Relaxed point defects in Ga2Ge2O7 (C2/c)

Each is one defect in a periodic cell, named by the atoms that it adds and removes. Nearby atoms may have rearranged, and its site needn't be the most stable one. Unless it was free, the lattice is the bulk crystal's, which may come from another functional.

Ge in place of one O atom (Ga16Ge17O55, charge +3, atomic moments summing to 0.8 μB), loosely relaxed in r2SCAN:
88
Lattice="3.5218 0 -9.2049 7.22 -7.9933 -0.0727 -7.22 -7.9933 0.0727" pbc="T T T"
Ga 6.208 -11.056 -9.127
Ga 9.297 -7.502 -9.093
Ga 2.141 -7.462 -8.96
Ga 5.676 -3.41 -9.04
O 8.129 -8.719 -8.462
O 4.507 -4.628 -8.395
O 0.239 -11.382 -8.177
O 0.897 -8.567 -8.24
O 3.89 -7.404 -8.158
O -3.391 -7.423 -8.129
O 0.467 -3.398 -8.063
O 1.547 -13.874 -7.951
O 5.266 -9.782 -8.014
O -2.014 -9.809 -7.921
O 1.65 -5.844 -7.933
Ge 4.655 -5.999 -7.355
Ge 4.467 -14.009 -7.343
Ge 1.064 -10.028 -7.339
O -1.019 -6.137 -7.255
O 2.74 -10.64 -7.224
Ge 1.148 -1.968 -7.197
O 6.253 -6.598 -6.923
O 2.731 -2.532 -6.752
Ge 4.246 -9.973 -6.538
Ge 7.868 -6.088 -6.469
Ge 0.584 -5.908 -6.511
Ge -2.862 -9.959 -6.361
O 7.298 -9.83 -5.864
O 3.673 -13.826 -5.793
O 0.265 -9.909 -5.752
O 8.693 -7.506 -5.751
O 3.727 -5.814 -5.847
O 4.964 -11.401 -5.732
O 1.242 -7.313 -5.625
O 5.106 -3.373 -5.622
O 0.817 -12.707 -5.353
O 4.15 -8.685 -5.402
O -2.731 -8.505 -5.418
O 0.691 -4.605 -5.393
Ga 3.02 -7.336 -4.874
Ga -0.379 -11.472 -4.76
Ga -0.535 -3.434 -4.776
Ga -4.053 -7.472 -4.689
Ga 3.928 -12.515 -4.44
Ga 0.341 -8.555 -4.416
Ga 7.707 -8.646 -4.446
Ga 4.06 -4.578 -4.45
O 2.744 -11.31 -3.776
O 6.662 -7.283 -3.843
O 2.829 -3.408 -3.825
O 2.062 -8.487 -3.582
O -0.92 -7.511 -3.615
O -1.563 -4.647 -3.573
O -1.423 -12.601 -3.486
O -4.999 -8.676 -3.498
O 3.451 -6.163 -3.425
O -0.184 -2.193 -3.381
O -0.164 -10.206 -3.336
O -3.983 -6.097 -3.342
Ge 2.948 -9.848 -2.872
Ge -0.776 -6.022 -2.737
Ge 6.458 -6.02 -2.725
Ge 2.865 -2.109 -2.703
O 4.549 -9.341 -2.383
O 0.835 -5.415 -2.418
O -2.775 -9.667 -1.965
Ge 2.431 -5.98 -1.978
Ge -1.094 -10.022 -1.859
Ge 6.125 -9.993 -1.943
O 0.8 -13.4 -1.76
Ge -4.63 -6.011 -1.715
O 2.078 -10.006 -1.3
O 1.84 -2.2 -1.253
O -1.651 -6.21 -1.184
O 5.489 -6.195 -1.248
O 6.853 -8.578 -1.126
O 3.152 -4.567 -1.128
O 3.328 -12.606 -0.957
O -0.373 -8.755 -0.881
O -1.002 -11.567 -0.79
O -4.602 -7.454 -0.796
O 2.572 -7.268 -0.828
O -0.982 -3.368 -0.827
Ge 0.531 -12.346 -0.156
Ga 1.397 -8.483 -0.194
Ga -2.484 -12.689 -0.12
Ga -5.863 -8.596 -0.141
Ga -2.071 -4.613 -0.12

Ge in place of one O atom (Ga16Ge17O55, charge +1, atomic moments summing to 0.7 μB), loosely relaxed in r2SCAN:
88
Lattice="3.5218 0 -9.2049 7.22 -7.9933 -0.0727 -7.22 -7.9933 0.0727" pbc="T T T"
Ge 3.916 -12.34 -9.118
Ga 5.958 -11.193 -9.128
Ga 9.341 -7.497 -9.059
Ga 2.141 -7.447 -8.993
Ga 5.737 -3.395 -9.019
O 8.138 -8.718 -8.49
O 4.546 -4.613 -8.401
O 0.942 -8.644 -8.339
O 3.866 -7.363 -8.169
O 0.278 -11.418 -8.143
O 0.349 -3.406 -8.13
O 1.448 -13.919 -7.976
O 5.349 -9.656 -7.964
O -3.419 -7.554 -7.995
O 1.523 -5.867 -7.986
O -1.989 -9.829 -7.885
Ge 1.113 -10.049 -7.355
Ge -2.653 -6.053 -7.292
Ge 4.636 -5.978 -7.349
Ge 1.082 -2.013 -7.271
O 2.808 -10.614 -7.226
O 2.689 -2.579 -6.851
O -1.042 -6.681 -6.812
O 6.2 -6.601 -6.845
Ge 4.317 -9.929 -6.536
Ge 7.836 -6.087 -6.479
Ge 0.554 -6.018 -6.495
Ge -2.925 -9.981 -6.374
O 7.322 -9.857 -5.865
O 3.687 -13.875 -5.79
O 0.31 -9.914 -5.775
O 3.697 -5.782 -5.847
O 4.98 -11.382 -5.727
O 8.645 -7.497 -5.744
O 1.362 -7.365 -5.643
O 5.092 -3.387 -5.647
O 0.673 -4.639 -5.458
O 0.808 -12.695 -5.378
O 4.238 -8.636 -5.406
O -2.84 -8.659 -5.264
Ga -0.39 -11.46 -4.775
Ga 3.085 -7.338 -4.841
Ga -0.521 -3.457 -4.785
Ga -4.089 -7.452 -4.709
Ga 3.923 -12.551 -4.47
Ga 7.668 -8.64 -4.453
Ga 0.413 -8.569 -4.428
Ga 4.066 -4.556 -4.441
O 2.782 -11.29 -3.813
O 6.611 -7.303 -3.815
O 2.854 -3.375 -3.779
O -0.827 -7.475 -3.663
O 2.122 -8.501 -3.574
O -1.559 -4.656 -3.591
O -1.41 -12.628 -3.533
O -5.072 -8.622 -3.466
O -0.165 -10.175 -3.376
O 3.45 -6.131 -3.416
O -0.159 -2.219 -3.378
O -4.007 -6.112 -3.337
Ge 2.978 -9.872 -2.834
Ge -0.75 -6.011 -2.75
Ge -0.733 -14 -2.63
Ge -4.323 -10.012 -2.641
O 4.599 -9.331 -2.451
O 0.851 -5.363 -2.432
O -2.741 -9.383 -2.178
Ge 2.439 -5.932 -1.964
Ge -1.119 -9.955 -1.901
Ge -1.075 -1.998 -1.865
O 0.781 -13.407 -1.768
Ge -4.695 -5.987 -1.725
O 2.14 -9.947 -1.274
O 5.464 -6.236 -1.267
O -1.623 -6.189 -1.204
O 1.946 -2.144 -1.21
O 3.344 -12.569 -1.092
O 6.89 -8.591 -1.121
O 3.18 -4.535 -1.122
O -1.15 -11.463 -0.935
O -0.34 -8.694 -0.937
O 2.552 -7.203 -0.8
O -0.996 -3.373 -0.823
O -4.632 -7.342 -0.659
Ga -2.411 -12.678 -0.161
Ga 1.42 -8.473 -0.192
Ga -2.163 -4.59 -0.159
Ga -5.85 -8.575 -0.076

Ge in place of one O atom (Ga16Ge17O55, charge +5, atomic moments summing to 0.8 μB), loosely relaxed in r2SCAN:
88
Lattice="3.5218 0 -9.2049 7.22 -7.9933 -0.0727 -7.22 -7.9933 0.0727" pbc="T T T"
Ga 5.644 -11.4 -9.173
Ga 2.172 -7.407 -9.014
Ga 5.915 -3.371 -9.032
O 4.512 -12.663 -8.462
O 4.009 -7.128 -8.389
O 1.035 -8.638 -8.325
O 0.175 -3.342 -8.301
O 8.455 -8.557 -8.235
O 0.374 -11.41 -8.09
O 5.164 -9.794 -8.051
O -2.001 -9.7 -7.991
O 1.628 -5.812 -7.987
O 4.701 -4.173 -7.882
O 1.671 -13.782 -7.791
Ge 2.547 -15.447 -7.362
Ge 1.109 -9.994 -7.259
Ge 4.658 -5.854 -7.34
Ge 0.982 -2.166 -7.298
O 6.296 -6.459 -7.075
O 2.54 -2.91 -7.092
Ge 4.983 -13.18 -6.885
O 2.693 -10.651 -6.835
O -0.928 -6.332 -6.774
Ge 4.16 -2.336 -6.796
Ge 4.285 -10.014 -6.517
Ge 0.541 -13.758 -6.361
Ge 0.776 -5.978 -6.437
O -3.598 -8.568 -6.127
O 5.157 -11.572 -5.887
O 7.326 -9.828 -5.88
O 0.119 -9.797 -5.786
O 8.695 -7.25 -5.811
O 3.769 -5.828 -5.812
O 3.789 -13.826 -5.719
O 1.479 -7.383 -5.614
O 0.89 -4.54 -5.471
O 4.457 -8.692 -5.418
O -2.369 -11.062 -5.281
O 0.701 -12.513 -5.22
Ga 3.223 -7.458 -4.832
Ga -0.544 -11.284 -4.685
Ga -0.368 -3.503 -4.728
Ga -3.968 -7.503 -4.594
Ga 7.621 -8.581 -4.502
Ga 0.445 -8.549 -4.393
Ga 3.976 -4.582 -4.398
Ga 4.014 -12.69 -4.18
O 3.103 -11.194 -3.899
O -0.874 -7.399 -3.848
O 6.5 -7.342 -3.834
O -5.042 -8.736 -3.626
O 2.2 -8.561 -3.568
O 2.669 -3.637 -3.559
O -1.52 -12.571 -3.536
O -1.404 -4.674 -3.544
O 3.506 -6.231 -3.386
O -0.211 -2.184 -3.405
O -0.105 -10.113 -3.304
O -3.869 -6.247 -3.224
Ge 2.921 -2.116 -2.784
Ge -0.732 -13.937 -2.723
Ge 2.914 -9.946 -2.744
Ge -0.742 -6.128 -2.672
O -2.703 -9.457 -2.393
O 0.836 -13.322 -2.261
O 4.551 -9.426 -2.048
O 0.854 -5.772 -2.01
Ge 2.568 -6.011 -1.911
Ge 2.379 -13.997 -1.796
Ge -1.102 -9.995 -1.831
Ge -0.979 -2.183 -1.825
O 1.939 -10.096 -1.284
O 5.504 -6.253 -1.296
O 1.95 -2.227 -1.288
O -1.793 -6.244 -1.245
O 3.203 -12.572 -1.138
O 6.77 -8.695 -1.025
O -0.344 -8.592 -1.009
Ga 4.785 -7.93 -0.866
O 2.894 -7.492 -0.889
O 3.251 -4.732 -0.884
O -0.957 -3.586 -0.85
O -1.014 -11.412 -0.838
O -4.789 -7.325 -0.621
Ga -5.887 -8.675 -0.296
Ga 1.39 -8.507 -0.217
Ga -2.31 -4.639 -0.202
Ga -2.141 -12.625 -0.111

Ge in place of one O atom (Ga16Ge17O55, charge -1, atomic moments summing to 0.7 μB), loosely relaxed in r2SCAN:
88
Lattice="3.5218 0 -9.2049 7.22 -7.9933 -0.0727 -7.22 -7.9933 0.0727" pbc="T T T"
Ga 9.338 -7.483 -9.225
Ga 5.876 -11.368 -9.116
O 4.981 -12.963 -9.02
Ga 2.174 -7.432 -8.957
Ga 5.812 -3.427 -8.964
O 8.199 -8.783 -8.604
O 0.973 -8.651 -8.328
O 8.434 -6.045 -8.342
O 4.642 -4.658 -8.337
O -3.379 -7.432 -8.183
O 0.312 -11.449 -8.074
O 3.904 -7.385 -8.147
O 0.304 -3.445 -8.108
O 5.16 -9.873 -8.031
O 1.538 -5.857 -7.968
O -2.008 -9.813 -7.877
Ge 4.622 -13.941 -7.563
Ge 1.076 -10.038 -7.305
Ge 4.763 -6.048 -7.301
Ge 1.057 -2.01 -7.32
O 6.322 -6.734 -6.959
O 2.702 -10.567 -6.87
O -1.044 -6.57 -6.852
O 2.664 -2.572 -6.893
Ge 0.721 -13.992 -6.48
Ge 4.32 -9.97 -6.452
Ge 0.575 -6.021 -6.474
Ge -2.99 -9.898 -6.39
Ge 2.959 -13.092 -6.144
O 7.346 -9.854 -5.891
O 3.779 -5.797 -5.824
O 5.104 -11.34 -5.689
O 0.195 -9.885 -5.749
O 8.606 -7.508 -5.73
O 1.385 -7.393 -5.648
O 4.952 -3.269 -5.572
O 4.33 -8.559 -5.463
O -2.919 -8.505 -5.361
O 0.741 -4.675 -5.396
O 0.138 -12.962 -5.132
Ga 3.122 -7.358 -4.83
Ga -0.457 -3.457 -4.784
Ga -0.552 -11.365 -4.7
Ga -4.166 -7.411 -4.585
Ga 7.575 -8.582 -4.498
Ga 0.43 -8.575 -4.377
Ga 3.966 -4.52 -4.417
Ga 3.954 -12.625 -4.129
O 6.363 -7.393 -3.851
O 2.835 -11.227 -3.764
O 2.7 -3.374 -3.782
O -0.793 -7.394 -3.735
O 2.146 -8.519 -3.56
O -1.47 -4.611 -3.492
O -1.616 -12.451 -3.355
O -5.148 -8.63 -3.439
O 3.388 -6.127 -3.42
O -0.197 -2.197 -3.396
O -0.161 -10.137 -3.314
O -3.772 -6.257 -3.114
Ge -0.667 -13.913 -2.89
Ge 2.937 -9.875 -2.713
Ge -0.715 -6.02 -2.693
Ge 2.859 -2.023 -2.713
O 0.958 -13.369 -2.489
O -2.721 -9.479 -2.29
O 4.553 -9.344 -2.305
O 0.874 -5.383 -2.312
Ge 2.473 -5.966 -1.903
Ge -1.084 -2.03 -1.862
Ge -1.12 -10.016 -1.81
Ge 2.434 -13.901 -1.683
O 5.704 -6.163 -1.399
O 3.447 -12.459 -1.254
O 1.991 -10.08 -1.224
O 6.924 -8.635 -1.172
O 1.998 -2.179 -1.162
O -1.579 -6.178 -1.15
O 3.247 -4.562 -1.113
O -0.365 -8.617 -0.989
O 2.555 -7.355 -0.878
O -0.961 -3.377 -0.783
O -1.039 -11.321 -0.666
O -4.605 -7.381 -0.708
Ga -2.232 -12.658 -0.307
Ga 1.373 -8.545 -0.17
Ga -2.172 -4.579 -0.162
Ga -5.837 -8.581 -0.107

Ge in place of one Ga atom (Ga31Ge33O112, charge +1), relaxed in r2SCAN:
176
Lattice="-3.5218 7.9933 9.2049 3.5218 7.9933 -9.2049 -14.4399 0 0.1455" pbc="T T T"
O -6.285 7.393 -8.27
O 0.93 7.415 -8.319
O -3.337 8.619 -8.125
O -10.57 8.603 -8.037
O -0.961 9.414 -6.86
O -8.199 9.392 -6.761
Ge 0.624 10.05 -6.484
Ge -10.225 6.006 -6.361
Ge -2.981 6.001 -6.428
Ge -6.583 9.992 -6.386
O 0.092 6.183 -5.802
O -3.505 10.161 -5.768
O -7.132 6.174 -5.736
O -10.728 10.107 -5.663
O 1.416 8.662 -5.593
O -5.82 8.617 -5.542
O -2.877 7.39 -5.402
O -10.202 7.449 -5.336
Ga -0.494 4.568 -4.77
Ga -7.7 4.58 -4.694
Ge -11.37 8.595 -4.668
Ga -4.085 8.57 -4.733
Ga 0.348 7.399 -4.393
Ga -3.23 11.419 -4.373
Ga -6.817 7.416 -4.33
Ga -10.425 11.438 -4.3
O -4.434 4.602 -3.703
O -8.044 8.593 -3.678
O -0.819 8.609 -3.748
O -4.437 12.596 -3.704
O -1.492 3.376 -3.555
O -11.657 4.614 -3.635
O -1.492 11.371 -3.562
O -11.65 12.573 -3.612
O -8.709 3.374 -3.494
O -12.286 7.378 -3.51
O -5.089 7.369 -3.522
O -8.714 11.348 -3.492
O -0.184 5.823 -3.365
O -7.41 5.828 -3.3
O -11.068 9.772 -3.297
O -3.8 9.824 -3.335
Ge -4.339 5.987 -2.675
Ge -0.745 9.995 -2.714
Ge -11.538 5.986 -2.596
Ge -7.942 9.974 -2.64
O 0.87 2.583 -2.301
O -2.729 6.572 -2.273
O 0.876 10.568 -2.333
O -6.347 2.582 -2.234
O -9.939 6.598 -2.23
O -6.343 10.567 -2.236
Ge -1.13 5.989 -1.854
Ge -1.137 13.98 -1.861
Ge -11.966 1.994 -1.752
Ge -4.742 1.995 -1.825
Ge -8.338 5.996 -1.789
Ge -4.734 9.984 -1.825
Ge -8.35 13.984 -1.788
Ge -11.983 9.98 -1.732
O -1.66 1.833 -1.199
O -5.269 5.827 -1.163
O -1.659 9.825 -1.2
O -5.277 13.82 -1.167
O -8.885 1.833 -1.13
O -12.485 5.836 -1.102
O -8.894 9.812 -1.141
O -12.49 13.815 -1.085
O -3.982 3.373 -0.975
O -0.372 7.374 -1.019
O -3.984 11.366 -0.978
O -11.211 3.375 -0.906
O -7.586 7.375 -0.946
O -11.201 11.353 -0.921
O -8.27 4.607 -0.767
O -1.027 4.603 -0.826
O -11.87 8.57 -0.753
O -4.641 8.598 -0.798
O -8.26 12.59 -0.771
O -1.041 12.595 -0.828
Ga -2.248 3.426 -0.178
Ga -2.255 11.415 -0.168
Ga -9.471 3.421 -0.097
Ga -13.088 7.414 -0.053
Ga -5.851 7.421 -0.13
Ga -9.46 11.41 -0.099
Ga -13.085 15.407 -0.068
Ga -5.858 15.411 -0.135
Ga -1.381 0.577 0.186
Ga -4.986 4.576 0.236
Ga -1.378 8.575 0.201
Ga -4.998 12.566 0.227
Ga -8.595 0.578 0.268
Ga -12.205 4.571 0.308
Ga -8.592 8.57 0.271
Ga -12.199 12.572 0.312
O -6.188 3.39 0.902
O -9.805 7.386 0.926
O -2.576 7.385 0.864
O -6.2 11.386 0.9
O -13.411 3.384 0.995
O -13.407 11.396 0.98
O -3.26 12.62 1.042
O -10.474 4.623 1.114
O -3.248 4.613 1.052
O -14.077 8.627 1.148
O -6.859 8.621 1.079
O -10.469 12.619 1.106
O -1.936 2.181 1.235
O -1.959 10.168 1.232
O -9.191 2.167 1.301
O -12.801 6.157 1.332
O -5.567 6.167 1.267
O -9.183 10.162 1.297
O -5.569 14.16 1.266
O -12.8 14.176 1.356
Ge -6.101 2.002 1.926
Ge -2.493 6 1.893
Ge -6.104 9.999 1.928
Ge -2.518 14 1.88
Ge -13.308 1.98 1.99
Ge -9.713 6.002 1.96
Ge -13.319 10.001 2.002
Ge -9.713 13.999 1.961
O -0.89 5.405 2.305
O -4.497 9.416 2.336
O -0.912 13.433 2.323
O -8.108 5.417 2.368
O -11.715 9.413 2.396
O -8.11 13.412 2.373
Ge -2.893 10.002 2.743
Ge -13.726 6 2.849
Ge -6.503 6.005 2.776
Ge -10.11 9.997 2.811
O -3.421 6.168 3.405
O -7.037 10.163 3.438
O -10.65 6.166 3.47
O -14.246 10.172 3.514
O -5.744 4.625 3.623
O -2.132 8.625 3.592
O -5.744 12.618 3.626
O -12.965 4.61 3.686
O -9.355 8.62 3.658
O -12.982 12.671 3.733
O -10.022 3.388 3.842
O -2.788 3.401 3.792
O -6.411 7.39 3.806
O -10.029 11.392 3.829
O -2.799 11.396 3.764
O -13.632 7.387 3.874
Ga -4.017 4.588 4.437
Ga -11.222 4.575 4.503
Ga -14.838 8.571 4.542
Ga -7.621 8.571 4.47
Ga -3.135 7.421 4.801
Ga -6.751 11.412 4.837
Ga -10.358 7.418 4.87
Ga -13.969 11.414 4.92
O -11.567 8.6 5.536
O -4.343 8.598 5.47
O -8.626 7.369 5.681
O -3.717 5.827 5.839
O -15.837 7.36 5.753
O -10.948 5.822 5.901
O -14.556 9.823 5.943
O -7.331 9.821 5.87
Ge -7.868 5.991 6.526
Ge -4.255 9.989 6.49
Ge -15.082 5.986 6.605
Ge -11.473 9.987 6.563
O -6.262 6.574 6.941
O -13.479 6.571 7.008
O -3.901 7.365 8.196
O -11.116 7.368 8.264
O -8.172 8.603 8.41
O -15.404 8.605 8.491
